Relaxed structures: Mg3As2P4

In Mg3As2P4, a fraction x of the Mg atoms was replaced by Zn. Every composition used one cell of 9 atoms with 3 of these sites, and the atoms and the lattice relaxed.

Mg3As2P4 (P-43m), unstable to distortion according to a learned potential, relaxed in r2SCAN (our DFT code):
{"group": "P-43m", "cell": {"a": 5.866}, "sites": [["As", "1a", 0, 0, 0], ["As", "1b", 0.5, 0.5, 0.5], ["Mg", "3d", 0, 0, 0.5], ["P", "4e", 0.2553, 0.2553, 0.2553]]}

Mg3As2P4 (P-43m), unstable to distortion according to a learned potential, relaxed in LDA (VASP):
{"group": "P-43m", "cell": {"a": 5.807}, "sites": [["As", "1a", 0, 0, 0], ["As", "1b", 0.5, 0.5, 0.5], ["Mg", "3d", 0, 0, 0.5], ["P", "4e", 0.2561, 0.2561, 0.2561]]}

Mg3As2P4 (P-43m), unstable to distortion according to a learned potential, relaxed in PBE (our DFT code):
{"group": "P-43m", "cell": {"a": 5.907}, "sites": [["As", "1a", 0, 0, 0], ["As", "1b", 0.5, 0.5, 0.5], ["Mg", "3d", 0, 0, 0.5], ["P", "4e", 0.2544, 0.2544, 0.2544]]}

Mg2ZnAs2P4 (P-42m), unstable to distortion according to a learned potential, relaxed in LDA (VASP):
{"group": "P-42m", "cell": {"a": 5.752, "c": 5.719}, "sites": [["As", "1a", 0, 0, 0], ["As", "1b", 0.5, 0.5, 0.5], ["Mg", "2e", 0, 0.5, 0], ["P", "4n", 0.2468, 0.2468, 0.2675], ["Zn", "1c", 0, 0, 0.5]]}

Mg2ZnAs2P4 (P-42m), unstable to distortion according to a learned potential, relaxed in PBE (our DFT code):
{"group": "P-42m", "cell": {"a": 5.861, "c": 5.821}, "sites": [["As", "1a", 0, 0, 0], ["As", "1b", 0.5, 0.5, 0.5], ["Mg", "2e", 0, 0.5, 0], ["P", "4n", 0.2467, 0.2467, 0.2639], ["Zn", "1c", 0, 0, 0.5]]}

MgZn2As2P4 (P-42m), relaxed in LDA (VASP):
{"group": "P-42m", "cell": {"a": 5.637, "c": 5.755}, "sites": [["As", "1a", 0, 0, 0], ["As", "1b", 0.5, 0.5, 0.5], ["Mg", "1c", 0, 0, 0.5], ["P", "4n", 0.2588, 0.2588, 0.2386], ["Zn", "2e", 0, 0.5, 0]]}

MgZn2As2P4 (P-42m), relaxed in PBE (our DFT code):
{"group": "P-42m", "cell": {"a": 5.757, "c": 5.851}, "sites": [["As", "1a", 0, 0, 0], ["As", "1b", 0.5, 0.5, 0.5], ["Mg", "1c", 0, 0, 0.5], ["P", "4n", 0.2566, 0.2566, 0.2398], ["Zn", "2e", 0, 0.5, 0]]}

Zn3As2P4 (P-43m), relaxed in LDA (VASP):
{"group": "P-43m", "cell": {"a": 5.612}, "sites": [["As", "1a", 0, 0, 0], ["As", "1b", 0.5, 0.5, 0.5], ["P", "4e", 0.2508, 0.2508, 0.2508], ["Zn", "3d", 0, 0, 0.5]]}

Zn3As2P4 (P-43m), relaxed in PBE (our DFT code):
{"group": "P-43m", "cell": {"a": 5.73}, "sites": [["As", "1a", 0, 0, 0], ["As", "1b", 0.5, 0.5, 0.5], ["P", "4e", 0.2499, 0.2499, 0.2499], ["Zn", "3d", 0, 0, 0.5]]}
